Relaxed structures from a DFT study of B on Si's site next to S on Si's site in Si (Fd-3m)

They can include metastable forms, forms that only their symmetry keeps from distorting, and reference structures, such as a clean host or a free molecule. Many lattices were held, and may come from another functional. Learned potentials proposed many of the starting structures, and made any amorphous part.

A supercell with the defect (1 B, 1 S and 214 Si atoms, net moment 1 μB), relaxed in r2SCAN:
216
Lattice="16.3327 0 0 0 0 16.3327 0 -16.3327 0" pbc="T T T"
Si 0.676 -15.651 0.678
Si 6.113 -15.655 0.676
Si 11.564 -15.651 0.687
Si 3.398 -12.936 0.678
Si 8.845 -12.932 0.684
Si 14.288 -12.927 0.688
Si 0.678 -10.208 0.681
Si 6.125 -10.21 0.679
Si 11.57 -10.206 0.682
Si 3.405 -7.489 0.671
Si 8.85 -7.485 0.677
Si 14.296 -7.474 0.672
Si 0.681 -4.761 0.674
Si 6.13 -4.762 0.669
Si 11.576 -4.759 0.674
Si 3.401 -2.039 0.673
Si 8.847 -2.039 0.678
Si 14.292 -2.038 0.676
Si 4.759 -14.292 2.044
Si 10.206 -14.292 2.05
Si 15.651 -14.293 2.044
Si 2.038 -11.58 2.046
Si 7.485 -11.571 2.043
Si 12.928 -11.568 2.05
Si 4.764 -8.85 2.038
Si 10.21 -8.846 2.041
Si 15.651 -8.847 2.041
Si 2.043 -6.13 2.028
Si 7.49 -6.124 2.036
Si 12.933 -6.119 2.04
Si 4.77 -3.401 2.028
Si 10.22 -3.399 2.042
Si 15.653 -3.401 2.036
Si 2.042 -0.678 2.036
Si 7.488 -0.678 2.04
Si 12.932 -0.681 2.043
Si 3.397 -15.656 3.408
Si 8.854 -15.659 3.416
Si 14.288 -15.651 3.407
Si 0.676 -12.946 3.421
Si 6.125 -12.937 3.405
Si 11.57 -12.934 3.413
Si 3.405 -10.219 3.4
Si 8.85 -10.211 3.403
Si 14.295 -10.216 3.414
Si 0.687 -7.493 3.397
Si 6.132 -7.492 3.397
Si 11.575 -7.488 3.401
Si 3.417 -4.777 3.381
Si 8.858 -4.766 3.396
Si 14.297 -4.759 3.406
Si 0.683 -2.043 3.397
Si 6.13 -2.048 3.398
Si 11.584 -2.043 3.418
Si 2.057 -3.416 4.732
Si 2.038 -14.315 4.793
Si 7.486 -14.295 4.769
Si 12.932 -14.296 4.778
Si 4.764 -11.579 4.767
Si 10.208 -11.571 4.769
Si 15.647 -11.59 4.786
Si 2.043 -8.86 4.758
Si 7.49 -8.852 4.764
Si 12.933 -8.848 4.768
Si 4.773 -6.132 4.756
Si 10.218 -6.125 4.762
Si 15.654 -6.133 4.756
Si 7.5 -3.404 4.756
Si 12.956 -3.401 4.791
Si 4.771 -0.68 4.757
Si 10.23 -0.679 4.785
Si 15.656 -0.682 4.761
Si 6.12 -15.657 6.132
Si 3.396 -12.936 6.134
Si 8.851 -12.94 6.13
Si 0.68 -10.216 6.128
Si 6.13 -10.219 6.126
Si 11.576 -10.215 6.13
Si 3.417 -7.509 6.112
Si 8.858 -7.492 6.122
Si 14.297 -7.484 6.129
Si 0.723 -4.792 6.096
Si 6.147 -4.778 6.111
Si 11.575 -4.759 6.129
Si 3.429 -2.083 6.099
Si 8.854 -2.043 6.126
Si 0.651 -15.677 6.166
Si 11.604 -15.664 6.162
Si 14.298 -12.966 6.162
Si 14.318 -2.017 6.161
Si 15.699 -3.446 7.44
Si 2.079 -0.727 7.45
Si 4.736 -14.316 7.492
Si 10.216 -14.296 7.491
Si 2.035 -11.575 7.495
Si 7.483 -11.583 7.491
Si 12.932 -11.579 7.493
Si 4.77 -8.86 7.487
Si 15.653 -8.852 7.487
Si 10.22 -8.846 7.487
Si 2.057 -6.155 7.471
Si 7.5 -6.132 7.484
Si 12.956 -6.097 7.486
Si 4.796 -3.416 7.471
Si 10.215 -3.398 7.49
Si 7.491 -0.681 7.485
Si 15.628 -14.342 7.562
Si 12.987 -0.659 7.561
Si 3.401 -10.215 8.85
Si 8.847 -10.209 8.849
Si 0.683 -7.492 8.846
Si 6.131 -7.492 8.842
Si 11.584 -7.471 8.847
Si 3.432 -4.791 8.805
Si 8.853 -4.763 8.845
S 0.766 -2.128 8.761
Si 6.131 -2.044 8.845
Si 11.578 -2.038 8.849
Si 3.362 -15.677 8.878
Si 8.849 -15.654 8.85
Si 0.675 -12.94 8.854
Si 6.107 -12.946 8.854
Si 11.566 -12.933 8.857
Si 14.292 -10.213 8.851
Si 14.317 -4.727 8.874
Si 14.377 -15.738 9.03
Si 1.967 -14.341 10.235
Si 7.484 -14.293 10.209
Si 12.93 -14.294 10.217
Si 4.742 -11.588 10.216
Si 10.206 -11.567 10.211
Si 15.646 -11.576 10.216
Si 2.041 -8.851 10.21
Si 7.487 -8.847 10.209
Si 12.932 -8.845 10.207
Si 4.772 -6.132 10.207
Si 10.23 -6.103 10.208
Si 15.656 -6.127 10.206
Si 2.087 -3.445 10.162
Si 7.491 -3.402 10.207
Si 12.986 -3.323 10.228
Si 4.767 -0.683 10.205
Si 10.214 -0.676 10.211
B 15.341 -0.358 10.521
Si 0.498 -15.737 11.484
Si 0.654 -4.725 11.545
Si 3.366 -2.015 11.544
Si 14.379 -1.855 11.482
Si 6.12 -15.65 11.572
Si 11.562 -15.641 11.58
Si 3.365 -12.962 11.566
Si 8.839 -12.926 11.572
Si 14.277 -12.929 11.582
Si 0.676 -10.211 11.571
Si 6.113 -10.212 11.567
Si 11.564 -10.202 11.57
Si 3.397 -7.481 11.564
Si 8.854 -7.473 11.562
Si 14.288 -7.482 11.57
Si 6.12 -4.757 11.564
Si 11.605 -4.726 11.556
Si 8.849 -2.038 11.567
Si 4.75 -14.292 12.928
Si 10.197 -14.286 12.935
Si 15.643 -14.293 12.93
Si 2.034 -11.575 12.932
Si 7.478 -11.566 12.932
Si 12.924 -11.56 12.934
Si 4.758 -8.844 12.928
Si 10.206 -8.838 12.929
Si 15.651 -8.844 12.928
Si 2.039 -6.096 12.906
Si 7.485 -6.118 12.925
Si 12.932 -6.109 12.924
Si 4.736 -3.397 12.906
Si 10.217 -3.395 12.924
Si 15.631 -3.324 12.875
Si 1.969 -0.655 12.875
Si 7.484 -0.678 12.927
Si 12.932 -0.67 12.926
Si 3.366 -15.657 14.258
Si 8.838 -15.649 14.295
Si 14.277 -15.64 14.295
Si 0.668 -12.929 14.294
Si 6.115 -12.93 14.291
Si 11.563 -12.926 14.295
Si 3.397 -10.21 14.287
Si 8.845 -10.205 14.29
Si 14.287 -10.202 14.295
Si 0.677 -7.468 14.276
Si 6.125 -7.484 14.285
Si 11.57 -7.475 14.287
Si 3.396 -4.756 14.286
Si 8.85 -4.757 14.282
Si 14.299 -4.726 14.254
Si 0.677 -2.035 14.28
Si 6.107 -2.035 14.276
Si 11.569 -2.031 14.288
Si 2.035 -14.29 15.646
Si 2.038 -8.842 15.642
Si 7.485 -8.844 15.65
Si 4.764 -6.121 15.643
Si 10.208 -6.118 15.649
Si 15.648 -6.101 15.63
Si 2.036 -3.393 15.645
Si 7.482 -3.395 15.638
Si 12.933 -3.394 15.641
Si 4.743 -0.672 15.632
Si 15.648 -0.673 15.645
Si 7.478 -14.289 15.655
Si 12.924 -14.286 15.661
Si 4.758 -11.567 15.653
Si 10.204 -11.565 15.655
Si 15.647 -11.565 15.655
Si 12.928 -8.837 15.652
Si 10.206 -0.675 15.652

A supercell with the defect (1 B, 1 S and 62 Si atoms, net moment 1 μB), relaxed in r2SCAN:
64
Lattice="10.8884 0 0 0 0 10.8885 0 -10.8885 0" pbc="T T T"
Si 5.948 -10.292 0.599
Si 3.491 -1.86 0.592
Si 0.668 -10.195 0.696
Si 3.386 -7.483 0.697
Si 8.814 -7.503 0.675
Si 0.701 -4.73 0.667
Si 6.096 -4.738 0.664
Si 8.822 -2.022 0.653
Si 4.754 -8.851 2.04
Si 10.19 -8.838 2.047
Si 2.037 -6.101 2.045
Si 7.477 -6.114 2.028
Si 10.198 -3.392 2.021
Si 4.745 -3.329 1.99
Si 2.043 -0.67 2.038
Si 7.428 -0.658 1.982
Si 3.386 -10.195 3.413
Si 8.818 -10.219 3.382
Si 0.68 -7.483 3.403
Si 6.11 -7.493 3.411
Si 8.855 -4.77 3.384
Si 3.415 -4.731 3.382
Si 0.68 -2.038 3.403
Si 6.129 -2.037 3.387
Si 7.496 -3.407 4.732
Si 7.482 -8.868 4.776
Si 2.036 -8.838 4.781
Si 4.751 -6.122 4.763
Si 10.211 -6.126 4.761
Si 2.061 -3.393 4.773
Si 4.765 -0.677 4.751
Si 10.211 -0.666 4.76
Si 8.858 -7.51 6.117
Si 0.7 -4.772 6.117
Si 6.165 -4.79 6.097
Si 8.871 -2.076 6.102
Si 3.431 -2.024 6.148
Si 0.703 -10.222 6.153
Si 6.091 -10.23 6.16
Si 3.411 -7.506 6.156
Si 4.804 -3.449 7.437
Si 10.199 -8.87 7.491
Si 7.498 -6.155 7.476
Si 2.056 -6.117 7.493
Si 10.24 -3.409 7.476
Si 2.103 -0.662 7.544
Si 7.516 -0.722 7.458
Si 4.737 -8.89 7.553
Si 8.876 -4.79 8.809
S 6.203 -2.125 8.769
Si 0.696 -2.038 8.842
Si 8.813 -10.23 8.882
Si 0.674 -7.494 8.862
Si 6.123 -7.497 8.85
Si 3.419 -4.739 8.874
Si 3.485 -10.292 9.024
Si 2.044 -8.852 10.218
Si 7.419 -8.889 10.237
Si 4.759 -6.135 10.213
Si 10.209 -6.124 10.221
Si 7.534 -3.448 10.169
Si 2.094 -3.329 10.225
Si 10.22 -0.678 10.206
B 4.458 -0.349 10.514

A supercell with the defect (1 B, 1 S and 62 Si atoms, net moment 1 μB), relaxed in HSE06:
64
Lattice="10.8884 0 0 0 0 10.8885 0 -10.8885 0" pbc="T T T"
Si 5.948 -10.291 0.599
Si 3.489 -1.86 0.594
Si 0.668 -10.195 0.696
Si 3.386 -7.484 0.697
Si 8.814 -7.503 0.675
Si 0.7 -4.731 0.668
Si 6.095 -4.738 0.664
Si 8.822 -2.021 0.653
Si 4.754 -8.852 2.039
Si 10.189 -8.837 2.047
Si 2.037 -6.101 2.045
Si 7.476 -6.114 2.027
Si 10.198 -3.392 2.02
Si 4.745 -3.328 1.99
Si 2.043 -0.669 2.039
Si 7.428 -0.657 1.982
Si 3.386 -10.195 3.413
Si 8.818 -10.219 3.383
Si 0.679 -7.483 3.403
Si 6.11 -7.493 3.411
Si 8.855 -4.771 3.383
Si 3.414 -4.731 3.382
Si 0.679 -2.038 3.403
Si 6.129 -2.037 3.387
Si 7.497 -3.407 4.73
Si 7.481 -8.868 4.776
Si 2.036 -8.838 4.782
Si 4.751 -6.122 4.763
Si 10.211 -6.126 4.76
Si 2.062 -3.393 4.773
Si 4.765 -0.676 4.751
Si 10.211 -0.666 4.76
Si 8.858 -7.511 6.117
Si 0.701 -4.773 6.117
Si 6.167 -4.79 6.096
Si 8.87 -2.078 6.102
Si 3.431 -2.023 6.148
Si 0.702 -10.222 6.154
Si 6.091 -10.231 6.161
Si 3.41 -7.505 6.156
Si 4.807 -3.448 7.438
Si 10.198 -8.87 7.491
Si 7.498 -6.155 7.475
Si 2.057 -6.117 7.494
Si 10.241 -3.408 7.475
Si 2.103 -0.66 7.545
Si 7.514 -0.725 7.459
Si 4.737 -8.889 7.553
Si 8.876 -4.79 8.807
S 6.203 -2.126 8.769
Si 0.696 -2.038 8.842
Si 8.812 -10.23 8.882
Si 0.673 -7.494 8.862
Si 6.123 -7.497 8.85
Si 3.419 -4.739 8.875
Si 3.485 -10.291 9.025
Si 2.044 -8.853 10.218
Si 7.419 -8.889 10.237
Si 4.76 -6.135 10.212
Si 10.209 -6.124 10.221
Si 7.533 -3.447 10.165
Si 2.094 -3.328 10.225
Si 10.221 -0.677 10.206
B 4.462 -0.354 10.51

A supercell with the defect (1 B, 1 S and 62 Si atoms, net moment 1 μB), relaxed in PBEsol:
64
Lattice="10.8884 0 0 0 0 10.8885 0 -10.8885 0" pbc="T T T"
Si 5.953 -10.301 0.59
Si 3.5 -1.867 0.582
Si 0.669 -10.195 0.695
Si 3.387 -7.483 0.696
Si 8.813 -7.502 0.676
Si 0.698 -4.73 0.666
Si 6.095 -4.736 0.667
Si 8.826 -2.019 0.655
Si 4.753 -8.856 2.033
Si 10.189 -8.837 2.047
Si 2.035 -6.101 2.045
Si 7.475 -6.112 2.028
Si 10.196 -3.392 2.02
Si 4.743 -3.33 1.993
Si 2.047 -0.669 2.034
Si 7.431 -0.656 1.982
Si 3.387 -10.195 3.412
Si 8.82 -10.22 3.384
Si 0.679 -7.483 3.403
Si 6.111 -7.498 3.41
Si 8.855 -4.77 3.384
Si 3.415 -4.733 3.384
Si 0.681 -2.045 3.403
Si 6.13 -2.036 3.386
Si 7.496 -3.407 4.732
Si 4.766 -0.675 4.749
Si 7.484 -8.87 4.778
Si 2.036 -8.838 4.781
Si 4.752 -6.123 4.765
Si 10.211 -6.125 4.76
Si 2.063 -3.395 4.776
Si 10.21 -0.667 4.761
Si 8.86 -7.51 6.116
Si 0.699 -4.773 6.117
Si 6.163 -4.784 6.099
Si 8.864 -2.079 6.109
Si 3.431 -2.023 6.143
Si 0.702 -10.223 6.152
Si 6.089 -10.229 6.161
Si 3.41 -7.505 6.156
Si 4.799 -3.438 7.44
Si 10.197 -8.873 7.49
Si 7.5 -6.151 7.474
Si 2.056 -6.117 7.495
Si 10.24 -3.409 7.476
Si 2.105 -0.66 7.539
Si 7.504 -0.722 7.468
Si 4.735 -8.887 7.553
Si 6.124 -7.494 8.849
Si 8.873 -4.784 8.812
S 6.164 -2.087 8.807
Si 0.696 -2.037 8.839
Si 8.81 -10.229 8.884
Si 0.676 -7.501 8.863
Si 3.417 -4.738 8.874
Si 3.495 -10.303 9.018
Si 2.053 -8.86 10.219
Si 7.419 -8.886 10.239
Si 4.76 -6.132 10.212
Si 10.208 -6.125 10.222
Si 7.531 -3.436 10.175
Si 2.091 -3.33 10.225
Si 10.222 -0.677 10.204
B 4.49 -0.384 10.482

A supercell with the defect (1 B, 1 S and 62 Si atoms, net moment 1 μB), relaxed in RPBE:
64
Lattice="10.8884 0 0 0 0 10.8885 0 -10.8885 0" pbc="T T T"
Si 5.953 -10.297 0.593
Si 3.496 -1.867 0.586
Si 0.67 -10.195 0.695
Si 3.387 -7.483 0.696
Si 8.814 -7.503 0.676
Si 0.699 -4.731 0.666
Si 6.097 -4.738 0.667
Si 8.827 -2.021 0.657
Si 4.755 -8.855 2.035
Si 10.19 -8.838 2.047
Si 2.036 -6.101 2.045
Si 7.476 -6.114 2.029
Si 10.198 -3.392 2.021
Si 4.743 -3.331 1.992
Si 2.046 -0.671 2.035
Si 7.43 -0.657 1.982
Si 3.387 -10.195 3.412
Si 8.819 -10.219 3.383
Si 0.68 -7.483 3.403
Si 6.111 -7.496 3.41
Si 8.856 -4.771 3.384
Si 3.415 -4.732 3.383
Si 0.681 -2.042 3.403
Si 6.13 -2.036 3.386
Si 7.496 -3.407 4.732
Si 4.766 -0.675 4.75
Si 7.483 -8.869 4.777
Si 2.036 -8.838 4.781
Si 4.751 -6.123 4.764
Si 10.211 -6.125 4.761
Si 2.062 -3.394 4.774
Si 10.21 -0.666 4.761
Si 8.859 -7.509 6.117
Si 0.7 -4.773 6.117
Si 6.163 -4.786 6.098
Si 8.866 -2.078 6.106
Si 3.428 -2.023 6.143
Si 0.702 -10.222 6.152
Si 6.09 -10.228 6.159
Si 3.41 -7.505 6.156
Si 4.795 -3.443 7.436
Si 10.198 -8.871 7.491
Si 7.498 -6.151 7.475
Si 2.055 -6.118 7.494
Si 10.239 -3.409 7.476
Si 2.103 -0.66 7.54
Si 7.509 -0.719 7.463
Si 4.736 -8.888 7.552
Si 6.124 -7.495 8.849
Si 8.874 -4.786 8.812
S 6.172 -2.093 8.8
Si 0.696 -2.038 8.84
Si 8.813 -10.228 8.883
Si 0.675 -7.498 8.862
Si 3.416 -4.74 8.873
Si 3.492 -10.299 9.018
Si 2.05 -8.857 10.217
Si 7.42 -8.888 10.238
Si 4.76 -6.133 10.212
Si 10.208 -6.125 10.222
Si 7.535 -3.442 10.178
Si 2.091 -3.331 10.225
Si 10.222 -0.678 10.206
B 4.481 -0.375 10.491
